Relaxed structures: amorphous Hf60Sr35Sc5 oxide

A learned potential made each cell by melting and quenching, and DFT then relaxed it at 0 K.

A cell of the glass, with its volume free (Hf23O62Sc2Sr13), relaxed in r2SCAN+rVV10:
100
Lattice="11.2573 0 0 0 11.2573 0 0 0 11.2573" pbc="T T T"
Sr 4.754 8.609 0.07
O 9.161 0.422 0.61
O 0.589 5.314 0.599
O 3.841 3.03 0.685
O 9.349 4.935 0.666
O 3.042 5.403 0.669
O 10.983 2.896 0.81
Hf 11.08 0.9 0.907
Hf 1.877 3.474 1.009
O 7.662 8.602 0.99
O 6.276 4.858 1.213
O 1.985 7.741 1.157
Hf 7.258 10.845 1.241
O 1.895 1.361 1.342
O 6.821 1.519 1.426
O 5.431 10.245 1.908
Hf 10.485 5.897 2.1
O 4.546 7.305 2.067
O 10.25 7.909 2.106
O 0.048 10.499 2.209
Sr 8.711 2.987 2.283
Hf 2.842 6.145 2.55
Hf 0.908 8.683 2.65
Sr 4.968 2.524 2.814
O 1.889 4.196 2.806
O 8.31 6.209 2.752
Hf 6.088 6.048 2.858
Hf 8.305 8.282 2.892
O 2.645 9.943 2.88
O 8.412 10.29 2.918
O 11.088 1.566 2.963
Hf 1.798 0.514 3.195
O 0.939 6.629 3.233
O 4.395 4.998 3.253
Hf 4.587 9.084 3.317
O 6.4 8.031 3.558
O 10.163 4.77 3.706
Hf 9.936 0.064 3.838
O 8.66 1.443 4.071
O 3.089 1.622 4.065
O 3.384 7.612 4.38
O 6.727 5.222 4.582
O 0.503 8.991 4.578
Sr 0.429 3.169 4.84
Hf 8.674 5.484 4.944
O 0.646 0.433 5.002
O 8.623 7.627 5.081
O 4.703 9.991 5.092
Sr 4.207 4.894 5.603
O 9.561 10.336 5.585
O 8.866 3.626 5.737
Sr 0.923 6.765 5.678
O 5.52 2.633 5.861
Sr 7.526 1.147 6.113
O 1.83 4.577 6.243
Sr 3.653 0.982 6.33
Hf 3.774 8.581 6.252
Hf 0.324 10.153 6.283
O 9.877 5.743 6.719
Hf 8.758 8.799 6.725
O 2.236 9.661 6.813
O 3.212 6.814 6.959
O 10.794 8.379 7.093
O 7.458 10.174 7.333
O 0.047 2.983 7.427
Hf 9.432 3.851 7.63
O 5.593 5.229 7.59
O 3.626 3.034 7.842
Hf 5.707 3.276 7.776
O 5.086 8.641 7.8
O 10.665 11.028 7.94
O 7.708 2.841 7.97
O 5.606 0.963 8.137
O 2.027 0.847 8.202
Hf 1.975 4.094 8.166
Sc 10.387 6.875 8.509
Sc 4.473 6.661 8.56
O 8.69 7.974 8.637
Hf 5.911 10.38 8.711
Hf 0.259 1.379 8.788
O 0.606 5.45 9.124
O 9.28 5.188 9.243
Sr 1.952 9.785 9.294
O 3.205 5.192 9.441
O 9.87 2.582 9.537
O 3.11 7.794 9.768
O 4.242 10.457 9.838
O 5.62 3.289 9.882
Sr 3.69 1.533 9.981
O 1.333 3.031 9.988
O 0.181 7.887 10.006
Sr 9.616 9.773 10.115
Sr 7.599 1.911 10.236
O 5.523 6.468 10.322
O 0.373 0.103 10.433
O 7.057 10.636 10.385
Hf 10.645 4.226 10.495
Hf 1.777 6.623 10.573
Sr 7.821 6.5 10.777
Hf 4.811 4.679 11.055

A cell of the glass, with its volume free (Hf23O63Sc2Sr14), relaxed in r2SCAN+rVV10:
102
Lattice="11.2979 0 0 0 11.2979 0 0 0 11.2979" pbc="T T T"
O 9.279 1.491 0.02
Hf 3.705 6.928 0.016
O 1.377 9.443 0.161
O 10.736 7.109 0.283
O 6.889 3.018 0.422
Hf 8.685 9.167 0.523
O 4.396 8.633 0.573
O 9.966 3.983 0.746
O 4.97 5.597 1.022
Hf 3.277 10.311 1.014
Sr 1.048 4.558 1.296
O 5.068 11.227 1.337
Sr 11.047 0.325 1.41
Hf 9.205 5.777 1.414
O 2.281 6.749 1.512
O 2.164 0.8 1.727
O 3.12 3.151 1.652
O 8.443 7.643 1.87
Hf 0.663 8.088 1.861
O 7.716 10.189 2.007
O 10.333 9.374 2.123
Sr 8.496 2.421 2.327
Sr 6.167 7.398 2.258
O 2.159 9.484 2.519
O 7.91 4.856 2.586
O 10.89 6.085 2.6
Sr 5.442 3.943 2.665
Hf 5.942 10.993 3.108
Hf 2.7 2.063 3.345
O 5.173 9.21 3.512
O 6.607 1.724 3.612
O 1.026 3.657 3.624
O 10.19 1.424 3.721
Hf 8.776 9.239 3.697
O 4.234 0.772 3.821
Sr 3.315 7.712 3.758
O 0.871 7.824 3.916
O 5.307 6.024 4.08
O 3.878 3.254 4.502
Hf 0.529 5.878 4.47
Sr 1.134 10.266 4.607
O 7.368 10.423 4.576
O 8.05 7.758 4.747
O 1.494 1.429 4.941
Sr 7.885 5.413 4.904
Hf 11.05 2.672 4.971
O 2.443 5.776 5.034
O 10.332 4.591 5.096
O 10.095 9.795 5.067
Hf 5.487 1.991 5.305
Hf 4.324 5.144 5.668
O 6.158 3.888 5.807
Sr 5.852 8.554 5.827
Sr 8.815 0.357 6.039
O 3.043 9.605 6.088
O 11.185 6.563 6.271
O 9.419 2.676 6.397
O 4.124 1.062 6.491
Sc 2.559 2.328 6.534
O 6.818 1.457 6.633
O 4.372 6.762 6.748
Sr 9.572 8.25 6.902
O 0.646 3.156 6.999
O 3.652 3.83 7.062
O 8.421 5.13 7.236
Hf 10.476 4.807 7.316
Sr 2.163 7.604 7.256
Sc 7.629 3.104 7.371
Hf 3.502 10.785 7.602
O 7.193 7.694 7.793
O 2.085 1.127 8.105
O 8.373 10.233 8.103
O 5.278 10.078 8.235
O 0.747 5.485 8.466
O 10.728 0.428 8.561
O 0.014 8.645 8.717
O 2.372 9.665 8.765
Hf 0.463 2.181 8.929
O 9.715 6.393 8.851
Sr 2.986 4.776 8.981
Hf 7.768 6.168 9.009
Hf 6.92 9.276 9.012
O 7.914 1.839 9.133
O 10.122 3.476 9.053
O 6.984 4.212 9.121
Hf 9.021 0.252 9.649
Hf 0.166 6.968 9.715
Hf 0.797 10.306 9.733
O 4.977 6.102 9.834
O 2.208 6.905 10.006
O 1.538 3.325 10.3
O 7.747 7.951 10.38
O 4.336 3.087 10.452
Hf 8.682 3.313 10.53
O 3.464 0.24 10.633
O 0.889 0.943 10.609
Sr 5.818 1.007 10.586
O 7.473 10.5 10.59
Hf 5.759 4.466 10.776
O 10.129 10.166 10.779
O 7.986 5.383 10.995
Hf 2.696 1.972 11.276

A cell of the glass, with its volume free (Hf23O62Sc2Sr13), relaxed in r2SCAN+rVV10:
100
Lattice="11.365 0 0 0 11.365 0 0 0 11.365" pbc="T T T"
O 7.807 8.832 0.144
Sr 0.882 8.946 0.161
O 6.73 11.327 0.288
O 3.88 0.072 0.461
Sr 2.736 5.075 0.821
Sr 5.724 7.578 0.846
Hf 2.257 1.227 1.022
Hf 8.086 1.361 0.96
O 9.45 11.031 1.153
O 10.442 7.73 1.43
Sr 10.616 3.922 1.506
O 1.274 10.872 1.604
O 3.334 2.808 1.679
Hf 9.019 9.069 1.732
O 0.614 2.053 1.929
Hf 5.221 11.342 1.87
O 4.208 6.246 2.194
O 6.481 1.499 2.346
O 5.575 9.458 2.311
O 9.281 2.062 2.459
Hf 10.73 0.549 2.612
Sr 5.39 3.61 2.63
O 1.137 5.202 2.584
O 7.678 7.575 2.603
O 1.81 8.088 2.668
Sc 0.069 6.824 2.942
O 9.713 5.45 3.029
O 10.857 9.783 3.09
Hf 1.673 10.017 3.446
O 8.251 9.977 3.439
O 3.69 11.248 3.388
Hf 3.419 7.085 3.786
O 1.016 0.587 3.932
Sr 1.947 3.022 3.95
Hf 6.55 8.889 4.007
O 6.923 4.929 4.076
Hf 8.371 6.345 4.088
O 5.292 7.41 4.521
O 9.902 0.353 4.555
Sr 8.8 3.015 4.608
O 10.319 7.564 4.575
O 3.091 9.04 4.731
O 4.537 3.139 4.911
O 3.557 5.451 4.895
Hf 9.7 9.587 4.852
O 8.039 8.183 5.318
O 1.452 6.896 5.403
O 0.72 9.853 5.38
O 5.961 10.145 5.426
O 11.031 2.523 5.487
Hf 4.029 10.938 5.498
Hf 5.486 4.828 5.65
O 9.316 5.265 5.677
Hf 0.215 0.513 5.825
O 2.459 0.85 6.04
O 5.082 0.966 6.382
Hf 10.737 6.632 6.388
O 1.94 3.408 6.543
O 6.937 3.499 6.451
Hf 1.991 8.579 6.502
Sc 2.492 5.366 6.586
O 9.874 10.412 6.708
Hf 3.735 2.413 6.809
Sr 7.322 0.696 6.898
O 6.51 6.144 6.883
O 3.451 9.815 7.169
O 4.256 4.476 7.322
O 0.499 5.263 7.31
Sr 6.228 8.546 7.339
Hf 0.008 3.244 7.356
Hf 8.072 4.989 7.36
O 0.169 8.234 7.434
O 2.912 7.071 7.691
O 0.183 1.227 7.758
O 9.294 3.291 7.823
O 9.507 6.421 7.962
Hf 10.267 9.487 8.617
O 4.017 2.03 8.698
O 8.237 8.892 8.743
O 6.303 10.897 8.693
O 7.62 4.794 9.293
Sr 3.905 11.124 9.314
O 11.292 3.243 9.402
Hf 3.787 6.96 9.521
O 0.438 10.481 9.529
O 9.271 11.261 9.455
Sr 5.535 3.583 9.594
Sr 0.22 6.082 9.553
Hf 11.221 1.057 9.773
Hf 9.139 3.506 9.949
O 4.975 8.433 9.866
O 10.555 8.14 10.032
Hf 7.591 10.328 10.036
Sr 8.524 6.929 10.215
O 1.636 1.369 10.577
O 4.63 5.547 10.573
O 2.201 7.031 10.648
O 9.872 5.029 10.893
O 9.851 1.932 11.098
O 7.477 2.84 11.108

A cell of the glass, with its volume free (Hf23O63Sc2Sr14), relaxed in r2SCAN+rVV10:
102
Lattice="11.4136 0 0 0 11.4136 0 0 0 11.4136" pbc="T T T"
O 2.039 5.12 0.001
Hf 3.23 8.62 0.043
O 9.711 2.108 0.168
O 9.219 10.981 0.273
O 7.288 1.241 0.506
Hf 9.189 3.939 0.502
Sr 0.19 6.768 0.618
Sr 6.797 6.509 0.825
Hf 2.902 0.081 1.018
O 1.116 10.396 1.005
O 4.695 0.959 1.086
Sc 3.406 5.765 1.137
O 9.663 8.138 1.137
Sc 5.991 2.713 1.181
Sr 6.219 10.345 1.17
O 5.151 4.738 1.33
O 10.568 4.836 1.516
O 2.339 7.554 1.62
O 3.803 9.741 1.806
Sr 1.124 3.404 1.897
Hf 8.799 1.092 1.982
O 8.124 3.075 2.125
O 2.022 1.08 2.437
O 10.851 1.464 2.542
O 7.286 8.198 2.47
Hf 0.381 11.065 2.845
O 6.976 0.4 2.975
O 9.399 10.659 2.968
O 2.934 4.713 3.091
O 4.66 6.933 3.061
Hf 9.301 8.589 3.061
O 5.279 2.856 3.161
Hf 3.16 8.458 3.345
Hf 4.975 4.825 3.372
O 11.261 9.074 3.613
O 6.894 5.571 3.792
Sr 4.304 0.644 3.927
O 2.209 10.244 3.885
Hf 6.319 7.744 4.114
O 8.98 1.406 4.299
O 0.782 3.509 4.295
O 9.465 6.978 4.331
O 4.846 9.118 4.386
Sr 7.149 2.828 4.575
O 7.855 9.191 4.671
Hf 7.858 11.184 4.651
Hf 10.79 2.158 4.767
O 0.218 0.123 4.863
O 2.02 7.864 4.955
Hf 2.626 3.765 5.159
O 9.599 3.913 5.184
Hf 8.397 5.567 5.347
Hf 0.873 9.579 5.344
O 4.5 4.717 5.367
O 3.025 1.927 5.51
O 6.207 0.636 5.597
Sr 0.245 6.026 5.576
O 6.781 6.975 5.991
O 7.217 4.298 6.472
O 10.92 1.738 6.736
O 1.799 4.515 6.738
Sr 4.1 8.901 6.655
O 8.424 11.327 6.69
O 10.794 9.483 6.855
Sr 8.389 8.693 6.973
O 2.009 9.85 7.046
Hf 5.537 5.432 7.054
O 9.484 6.024 7.052
Sr 2.156 1.021 7.5
O 6.188 9.714 7.519
Hf 6.413 0.218 7.611
Hf 10.21 0.036 7.717
O 4.334 6.877 7.727
Sr 9.342 3.436 7.762
O 0.481 6.996 7.931
O 4.485 0.709 8.149
O 4.659 4.043 8.239
Hf 0.832 8.937 8.551
O 7.338 2.187 8.693
Sr 2.59 5.566 8.84
O 6.653 5.626 8.815
Hf 10.08 6.57 8.891
O 0.422 10.926 8.856
O 9.9 1.47 9.107
O 8.53 7.729 9.201
O 8.96 10.488 9.15
Sr 6.005 7.974 9.306
Hf 6.271 3.753 9.433
O 6.458 0.003 9.756
O 2.253 8.273 9.775
O 10.882 8.225 10.014
O 9.958 4.987 10.057
Hf 4.594 0.812 10.155
Hf 8.306 0.814 10.221
O 2.556 1.029 10.652
O 5.102 2.693 10.657
Hf 9.074 9.09 10.779
O 4.132 10.272 10.762
Sr 0.103 0.674 10.863
O 7.312 4.227 11.174
O 7.213 8.72 11.199
O 4.515 7.174 11.307

A cell of the glass, with its volume free (Hf23O62Sc2Sr13), relaxed in r2SCAN+rVV10:
100
Lattice="11.3329 0 0 0 11.3329 0 0 0 11.3329" pbc="T T T"
O 3.281 4.609 0.067
O 10.852 6.227 0.114
O 8.052 7.771 0.126
O 1.195 11.324 0.268
Hf 3.38 0.216 0.368
O 5.142 1.261 0.417
O 0.706 3.859 0.512
O 7.878 10.884 0.494
Sr 7.013 5.643 0.822
O 5.387 9.923 0.814
O 2.812 2.237 0.923
O 5.004 7.15 1.285
O 9.243 3.756 1.385
Hf 6.339 0.228 1.825
Hf 9.411 1.72 1.898
Sr 9.459 8.849 1.943
Hf 2.573 3.893 2.025
Hf 10.712 4.988 1.976
O 0.547 9.076 2.029
O 0.233 1.798 2.064
O 1.43 5.588 2.074
O 7.43 1.836 2.161
Hf 0.781 10.951 2.244
O 2.85 11.199 2.298
O 9.974 11.097 2.547
O 9.923 6.559 2.804
O 4.089 4.756 2.915
O 6.696 5.708 3.19
Hf 4.967 6.675 3.165
O 7.302 10.485 3.341
O 5.142 0.469 3.593
Sr 0.956 7.437 3.581
O 2.341 2.665 3.756
O 11.136 4.104 3.843
O 9.608 1.751 4.004
Hf 0.331 2.095 4.132
Sr 6.881 3.433 4.137
O 5.978 8.217 4.076
O 1.12 0.218 4.265
Hf 3.236 0.684 4.309
O 3.368 7.169 4.404
Hf 8.924 11.003 4.482
Sr 8.223 6.954 4.624
O 9.714 9.246 4.626
Hf 5.63 9.989 4.754
O 3.504 10.101 4.814
Sr 3.111 4.839 5.173
O 8.572 4.632 5.405
O 5.152 4.141 5.92
Hf 10.503 4.236 5.894
O 1.034 7.78 5.914
O 7.269 10.304 5.968
O 6.981 1.82 6.056
O 0.201 2.329 6.144
O 3.74 1.515 6.175
Hf 3.052 8.401 6.18
O 9.481 0.273 6.403
O 1.085 4.807 6.378
O 4.887 9.237 6.641
Sr 11.086 9.651 6.74
O 10.197 6.041 6.815
O 6.967 6.474 6.841
Hf 5.423 2.646 7.144
O 3.049 6.689 7.284
Hf 7.554 0.471 7.362
Hf 8.231 5.112 7.453
Hf 0.862 6.471 7.48
O 2.087 9.561 7.514
O 9.64 3.486 7.597
Sr 6.79 8.548 7.676
Sc 10.436 1.591 7.8
Sr 1.986 3.096 7.931
O 6.868 3.834 8.115
Sr 3.733 11.108 8.169
O 5.84 0.868 8.267
Sr 5.03 5.717 8.382
O 4.242 3.408 8.722
O 11.055 7.718 8.732
O 10.873 11.049 8.802
O 8.679 1.221 8.886
O 1.371 5.274 9.105
O 7.826 10.027 9.227
O 0.253 2.348 9.288
O 8.584 5.88 9.375
O 5.607 8.109 9.855
Sr 1.13 9.425 9.932
O 2.816 1.46 9.995
Sr 8.376 3.26 10.11
Hf 9.764 7.287 10.207
Hf 9.437 11.061 10.166
O 3.41 10.041 10.413
Hf 4.359 2.988 10.721
O 10.1 9.253 10.83
O 6.088 3.865 10.908
O 2.365 7.455 10.9
Hf 6.915 9.289 10.91
Hf 1.549 5.673 10.999
Hf 0.852 1.967 11.113
Sc 4.115 8.304 11.225
O 10.046 1.337 11.302

A cell of the glass, with its volume free (Hf23O62Sc2Sr13), relaxed in r2SCAN+rVV10:
100
Lattice="11.2865 0 0 0 11.2865 0 0 0 11.2865" pbc="T T T"
O 1.11 1.345 0
O 1.287 9.677 0.002
Sr 7.085 4.084 0.172
O 6.038 0.189 0.416
O 9.676 1.36 0.406
O 4.61 2.6 0.392
Hf 10.634 3.226 0.406
O 9.475 4.784 0.423
Hf 11.104 11.107 0.362
Sr 8.89 7.364 0.702
Sr 3.344 9.777 0.91
O 6.652 9.034 1.263
O 10.047 9.69 1.424
O 6.649 6.193 1.628
Sr 2.378 2.531 1.685
O 3.955 7.394 1.666
Hf 5.399 1.493 1.969
O 7.075 2.599 2.021
Sr 8.278 0.313 2.166
O 3.618 0.462 2.216
O 11.131 3.093 2.359
Hf 5.791 7.724 2.433
O 0.322 0.153 2.654
O 1.697 8.681 2.704
O 2.59 5.132 2.778
Hf 11.081 9.362 3.142
O 10.03 7.596 3.266
Hf 2.801 7.116 3.414
O 4.74 2.847 3.521
Sr 6.737 4.645 3.488
Sr 11.001 5.281 3.531
O 6.194 0.479 3.593
Hf 11.274 1.797 3.893
O 4.25 8.447 4.097
O 9.24 9.939 4.051
O 1.835 2.777 4.186
Sr 2.961 10.59 4.242
O 9.134 1.697 4.254
O 6.727 7.529 4.275
Hf 3.381 4.082 4.404
O 4.461 5.898 4.517
O 8.856 5.007 4.553
O 1.265 6.767 4.673
Sc 8.634 8.061 4.735
Hf 5.665 1.642 5.117
O 0.763 9.476 5.237
O 10.956 0.427 5.304
O 6.794 3.27 5.412
O 10.972 3.276 5.478
Hf 8.869 3.358 5.572
Hf 8.978 11.254 5.552
Hf 5.163 7.429 5.739
O 2.082 0.822 5.868
O 4.741 11.188 5.981
O 4.032 2.595 6.13
O 2.509 4.745 6.062
Hf 0.409 7.692 6.235
O 7.762 9.599 6.204
O 7.32 0.907 6.266
O 9.752 7.531 6.266
Sc 1.427 2.954 6.41
O 3.342 7.489 6.882
Hf 0.616 10.943 6.897
O 6.211 6.261 6.951
Hf 6.328 10.662 7.247
Hf 3.455 0.958 7.4
O 9.846 11.101 7.354
O 8.737 3.468 7.502
O 5.442 8.769 7.514
O 0.677 6.339 7.679
Sr 6.261 3.708 7.793
Hf 2.575 5.747 7.805
O 0.349 9.069 7.806
O 2.626 10.377 7.82
O 5.404 1.079 8.047
O 1.068 1.428 7.951
O 1.778 3.967 8.286
Sr 9.057 8.972 8.305
Hf 3.657 8.853 8.603
Sr 9.906 5.183 8.872
Hf 6.093 6.747 8.923
O 4.313 5.581 8.987
Sr 8.955 1.352 9.111
O 7.216 10.628 9.089
O 3.36 1.834 9.296
O 7.292 5.352 9.421
O 2.307 7.602 9.484
Hf 1.435 2.544 9.652
O 10.695 2.983 9.665
O 6.794 2.4 9.814
Hf 0.503 8.649 9.781
O 4.509 10.443 9.818
O 7.443 8.061 9.877
O 10.487 10.338 9.917
Hf 5.208 1.317 10.129
O 10.393 7.38 10.095
O 4.9 8.027 10.155
Hf 6.269 9.562 10.574
O 1.345 3.99 11.214
Sr 3.186 5.788 11.256
